Relaxed crystal structures

Sc2MoO5 (Pnnm), relaxed in r2SCAN:
{"group": "Pnnm", "cell": {"a": 10.154, "b": 10.541, "c": 3.801}, "sites": [["Mo", "4g", 0.1132, 0.5311, 0], ["Sc", "4g", 0.1269, 0.9209, 0], ["Sc", "4g", 0.2084, 0.2297, 0], ["O", "4g", 0.7873, 0.274, 0], ["O", "4g", 0.0646, 0.1046, 0], ["O", "4g", 0.0507, 0.361, 0], ["O", "4g", 0.342, 0.057, 0], ["O", "4g", 0.2938, 0.4213, 0]]}

Sc2MoO5 (P21/c), relaxed in r2SCAN:
{"group": "P2_1/c", "cell": {"a": 12.805, "b": 5.201, "c": 5.6, "beta": 103.76}, "sites": [["Mo", "4e", 0.085, -0.0138, 0.1551], ["Sc", "4e", 0.2747, 0.0032, 0.627], ["Sc", "4e", 0.411, -0.0066, 0.2558], ["O", "4e", 0.0495, 0.2076, 0.8474], ["O", "4e", 0.1356, 0.7991, 0.4858], ["O", "4e", 0.2429, 0.1427, 0.252], ["O", "4e", 0.3466, 0.6974, 0.4389], ["O", "4e", 0.4346, 0.1492, 0.6239]]}

Sc2MoO5 (P-1), relaxed in r2SCAN:
{"group": "P-1", "cell": {"a": 7.78, "b": 5.252, "c": 5.798, "alpha": 92.33, "beta": 59.11, "gamma": 70.93}, "sites": [["Mo", "2i", 0.1574, 0.9096, 0.0175], ["Sc", "2i", 0.4381, 0.2782, 0.9073], ["Sc", "2i", 0.1988, 0.417, 0.5271], ["O", "2i", 0.8801, 0.8825, 0.2577], ["O", "2i", 0.1188, 0.2636, 0.2327], ["O", "2i", 0.7054, 0.4546, 0.2464], ["O", "2i", 0.2817, 0.6574, 0.2233], ["O", "2i", 0.5109, 0.1216, 0.2084]]}

Sc2SnO5 (P-1), no spin, relaxed in r2SCAN:
{"group": "P-1", "cell": {"a": 8.222, "b": 5.297, "c": 5.74, "alpha": 90.6, "beta": 56.44, "gamma": 71.36}, "sites": [["Sn", "2i", 0.1881, 0.9011, 0.0188], ["Sc", "2i", 0.4408, 0.2813, 0.895], ["Sc", "2i", 0.1821, 0.4121, 0.5531], ["O", "2i", 0.8889, 0.899, 0.237], ["O", "2i", 0.1241, 0.2713, 0.245], ["O", "2i", 0.7101, 0.4682, 0.2439], ["O", "2i", 0.2916, 0.6505, 0.2265], ["O", "2i", 0.4991, 0.1204, 0.2181]]}

Sc2SnO5 (P21/c), no spin, relaxed in r2SCAN:
{"group": "P2_1/c", "cell": {"a": 13.084, "b": 5.204, "c": 5.636, "beta": 100.55}, "sites": [["Sn", "4e", 0.0983, -0.0029, 0.2096], ["Sc", "4e", 0.2829, -0.0031, 0.6611], ["Sc", "4e", 0.4141, -0.0038, 0.2694], ["O", "4e", 0.0485, 0.1735, 0.8772], ["O", "4e", 0.1473, 0.8172, 0.533], ["O", "4e", 0.2507, 0.1473, 0.2871], ["O", "4e", 0.3533, 0.6982, 0.4626], ["O", "4e", 0.4369, 0.1497, 0.6316]]}

Sc2MoO5 (P21/c), relaxed in r2SCAN:
{"group": "P2_1/c", "cell": {"a": 25.073, "b": 5.168, "c": 5.601, "beta": 91.58}, "sites": [["Mo", "4e", 0.05, 0.0109, 0.1657], ["Mo", "4e", 0.1353, 0.9892, 0.3887], ["Sc", "4e", 0.2297, 0.0009, 0.7678], ["Sc", "4e", 0.2978, 0.9943, 0.3321], ["Sc", "4e", 0.3866, 0.003, 0.7325], ["Sc", "4e", 0.4553, 0.0018, 0.3001], ["O", "4e", 0.0224, 0.1894, 0.8514], ["O", "4e", 0.07, 0.7924, 0.4515], ["O", "4e", 0.1168, 0.212, 0.0991], ["O", "4e", 0.161, 0.7957, 0.6917], ["O", "4e", 0.2138, 0.1444, 0.4096], ["O", "4e", 0.2657, 0.6969, 0.5457], ["O", "4e", 0.3099, 0.1484, 0.6879], ["O", "4e", 0.3742, 0.8536, 0.3755], ["O", "4e", 0.4209, 0.3029, 0.5163], ["O", "4e", 0.4683, 0.8542, 0.6571]]}

Sc2MoO5 (P1), relaxed in r2SCAN:
{"group": "P1", "cell": {"a": 7.866, "b": 7.871, "c": 9.253, "alpha": 65.51, "beta": 65.56, "gamma": 89.95}, "sites": [["Sc", "1a", 0, 0, 0], ["Sc", "1a", 0.0264, 0.2038, 0.2989], ["Sc", "1a", 0.1134, 0.9578, 0.6375], ["Sc", "1a", 0.1545, 0.8106, 0.2984], ["Sc", "1a", 0.2647, 0.651, 0.9988], ["Sc", "1a", 0.5269, 0.0366, 0.6389], ["Sc", "1a", 0.6076, 0.8662, 0.0005], ["Sc", "1a", 0.769, 0.6965, 0.6627], ["Sc", "1a", 0.8057, 0.5465, 0.2972], ["Sc", "1a", 0.8495, 0.2846, 0.6572], ["Mo", "1a", 0.2937, 0.509, 0.649], ["Mo", "1a", 0.3878, 0.3847, 0.3204], ["Mo", "1a", 0.4271, 0.2488, 0.9739], ["Mo", "1a", 0.5691, 0.9507, 0.3203], ["Mo", "1a", 0.8561, 0.4223, 0.9829], ["O", "1a", 0.0063, 0.9276, 0.47], ["O", "1a", 0.0079, 0.4589, 0.108], ["O", "1a", 0.0537, 0.7529, 0.149], ["O", "1a", 0.0645, 0.3307, 0.7983], ["O", "1a", 0.1053, 0.2523, 0.4842], ["O", "1a", 0.1515, 0.0908, 0.1076], ["O", "1a", 0.2379, 0.9206, 0.8055], ["O", "1a", 0.3017, 0.7494, 0.4858], ["O", "1a", 0.3181, 0.3613, 0.1436], ["O", "1a", 0.3484, 0.6598, 0.1927], ["O", "1a", 0.3697, 0.5029, 0.8143], ["O", "1a", 0.4145, 0.1072, 0.442], ["O", "1a", 0.4498, 0.0081, 0.1542], ["O", "1a", 0.4714, 0.432, 0.494], ["O", "1a", 0.5598, 0.1265, 0.8124], ["O", "1a", 0.5604, 0.7831, 0.8358], ["O", "1a", 0.6379, 0.8645, 0.5121], ["O", "1a", 0.665, 0.4809, 0.1576], ["O", "1a", 0.6993, 0.399, 0.8571], ["O", "1a", 0.7189, 0.8038, 0.1875], ["O", "1a", 0.7799, 0.2517, 0.4667], ["O", "1a", 0.7982, 0.1454, 0.1385], ["O", "1a", 0.8864, 0.0157, 0.8255], ["O", "1a", 0.8919, 0.5742, 0.4926], ["O", "1a", 0.952, 0.6793, 0.7855]]}

Sc2MoO5 (C2/m), relaxed in r2SCAN:
{"group": "C2/m", "cell": {"a": 11.1, "b": 5.495, "c": 7.869, "beta": 130.02}, "sites": [["Mo", "4h", 0, 0.287, 0.5], ["Sc", "4i", 0.1232, 0, 0.9498], ["Sc", "4i", 0.1729, 0.5, 0.2372], ["O", "4g", 0, 0.249, 0], ["O", "8j", 0.7995, 0.2468, 0.1957], ["O", "4i", 0.0943, 0.5, 0.4088], ["O", "4i", 0.0803, 0, 0.4191]]}

Sc2MoO5 (P42/m), relaxed in r2SCAN:
{"group": "P4_2/m", "cell": {"a": 8.148, "c": 5.577}, "sites": [["Mo", "4i", 0.5, 0, 0.2902], ["Sc", "4j", 0.1797, 0.1027, 0], ["Sc", "4j", 0.6108, 0.3385, 0], ["O", "2e", 0, 0, 0.25], ["O", "2f", 0.5, 0.5, 0.25], ["O", "8k", 0.3649, 0.197, 0.2502], ["O", "4j", 0.3527, 0.9129, 0], ["O", "4j", 0.3375, 0.8938, 0.5]]}

Sc2MoO5 (C2/c), relaxed in r2SCAN:
{"group": "C2/c", "cell": {"a": 12.806, "b": 5.214, "c": 5.555, "beta": 100.16}, "sites": [["Mo", "4c", 0.25, 0.25, 0], ["Sc", "8f", 0.9319, 0.7469, 0.4452], ["O", "4e", 0, 0.4485, 0.25], ["O", "8f", 0.7892, 0.5607, 0.3183], ["O", "8f", 0.906, 0.8933, 0.0758]]}

Sc2SnO5 (C2/m), no spin, relaxed in r2SCAN:
{"group": "C2/m", "cell": {"a": 10.761, "b": 5.829, "c": 7.62, "beta": 125.82}, "sites": [["Sn", "4h", 0, 0.2505, 0.5], ["Sc", "4i", 0.1421, 0, 0.9792], ["Sc", "4i", 0.1585, 0.5, 0.2242], ["O", "4g", 0, 0.2521, 0], ["O", "8j", 0.7976, 0.2334, 0.1964], ["O", "4i", 0.0824, 0.5, 0.4097], ["O", "4i", 0.0814, 0, 0.4036]]}

Sc2MoO5 (C2/m), relaxed in HSE06:
{"group": "C2/m", "cell": {"a": 11.074, "b": 5.477, "c": 7.856, "beta": 130.03}, "sites": [["Mo", "4h", 0, 0.2881, 0.5], ["Sc", "4i", 0.1234, 0, 0.9497], ["Sc", "4i", 0.1729, 0.5, 0.2374], ["O", "4g", 0, 0.249, 0], ["O", "8j", 0.7999, 0.2466, 0.1965], ["O", "4i", 0.0938, 0.5, 0.409], ["O", "4i", 0.0798, 0, 0.4201]]}

Sc2MoO5 (P21/c), relaxed in HSE06:
{"group": "P2_1/c", "cell": {"a": 24.974, "b": 5.158, "c": 5.592, "beta": 91.73}, "sites": [["Mo", "4e", 0.0502, 0.0144, 0.1684], ["Mo", "4e", 0.1341, 0.9875, 0.3841], ["Sc", "4e", 0.2289, 0.0011, 0.7644], ["Sc", "4e", 0.2971, 0.994, 0.3302], ["Sc", "4e", 0.3863, 0.0031, 0.7309], ["Sc", "4e", 0.4551, 0.0017, 0.3001], ["O", "4e", 0.0227, 0.1902, 0.8521], ["O", "4e", 0.0695, 0.7936, 0.4507], ["O", "4e", 0.1164, 0.2107, 0.0959], ["O", "4e", 0.1602, 0.7938, 0.6884], ["O", "4e", 0.2127, 0.1443, 0.4074], ["O", "4e", 0.265, 0.6972, 0.5431], ["O", "4e", 0.3093, 0.1487, 0.6856], ["O", "4e", 0.3738, 0.8535, 0.3745], ["O", "4e", 0.4207, 0.3025, 0.5155], ["O", "4e", 0.4682, 0.8542, 0.6566]]}
